Relaxed crystal structures

NaLiCdSe2 (P3m1), relaxed in r2SCANh:
{"group": "P3m1", "cell": {"a": 4.305, "c": 7.218}, "sites": [["Na", "1a", 0, 0, 0], ["Li", "1b", "1/3", "2/3", 0.3127], ["Cd", "1c", "2/3", "1/3", 0.5905], ["Se", "1b", "1/3", "2/3", 0.7296], ["Se", "1c", "2/3", "1/3", 0.2286]]}

Na2Cd4S5 (P3m1), relaxed in r2SCANh:
{"group": "P3m1", "cell": {"a": 4.232, "c": 16.931}, "sites": [["Na", "1a", 0, 0, 0], ["Na", "1b", "1/3", "2/3", 0.1301], ["Cd", "1c", "2/3", "1/3", 0.246], ["Cd", "1b", "1/3", "2/3", 0.4486], ["Cd", "1a", 0, 0, 0.6447], ["Cd", "1c", "2/3", "1/3", 0.8401], ["S", "1c", "2/3", "1/3", 0.0945], ["S", "1b", "1/3", "2/3", 0.2968], ["S", "1a", 0, 0, 0.4929], ["S", "1c", "2/3", "1/3", 0.689], ["S", "1b", "1/3", "2/3", 0.8919]]}

NaCuCd3S4 (R3m), relaxed in r2SCANh:
{"group": "R3m", "cell": {"a": 4.041, "c": 42.608}, "sites": [["Na", "3a", 0, 0, 0], ["Cu", "3a", 0, 0, 0.7134], ["Cd", "3a", 0, 0, 0.437], ["Cd", "3a", 0, 0, 0.8525], ["Cd", "3a", 0, 0, 0.2671], ["S", "3a", 0, 0, 0.3772], ["S", "3a", 0, 0, 0.7933], ["S", "3a", 0, 0, 0.2081], ["S", "3a", 0, 0, 0.6253]]}

Na2Cd4S5 (R3m), relaxed in r2SCANh:
{"group": "R3m", "cell": {"a": 4.21, "c": 51.806}, "sites": [["Na", "3a", 0, 0, 0], ["Na", "3a", 0, 0, 0.3774], ["Cd", "3a", 0, 0, 0.7468], ["Cd", "3a", 0, 0, 0.146], ["Cd", "3a", 0, 0, 0.5436], ["Cd", "3a", 0, 0, 0.9409], ["S", "3a", 0, 0, 0.6972], ["S", "3a", 0, 0, 0.0962], ["S", "3a", 0, 0, 0.4939], ["S", "3a", 0, 0, 0.8915], ["S", "3a", 0, 0, 0.2924]]}

Na2Cd4S5 (I-4), relaxed in r2SCANh:
{"group": "I-4", "cell": {"a": 9.425, "c": 6.148}, "sites": [["Na", "2a", 0, 0, 0], ["Na", "2b", 0, 0, 0.5], ["Cd", "8g", 0.3913, 0.1846, 0.0025], ["S", "2c", 0, 0.5, 0.25], ["S", "8g", 0.2108, 0.1048, 0.2789]]}

Na2Cd4S5 (R3m), relaxed in r2SCANh:
{"group": "R3m", "cell": {"a": 4.239, "c": 50.647}, "sites": [["Na", "3a", 0, 0, 0], ["Na", "3a", 0, 0, 0.7099], ["Cd", "3a", 0, 0, 0.4154], ["Cd", "3a", 0, 0, 0.8163], ["Cd", "3a", 0, 0, 0.5484], ["Cd", "3a", 0, 0, 0.28], ["S", "3a", 0, 0, 0.3647], ["S", "3a", 0, 0, 0.7655], ["S", "3a", 0, 0, 0.4976], ["S", "3a", 0, 0, 0.2295], ["S", "3a", 0, 0, 0.6304]]}
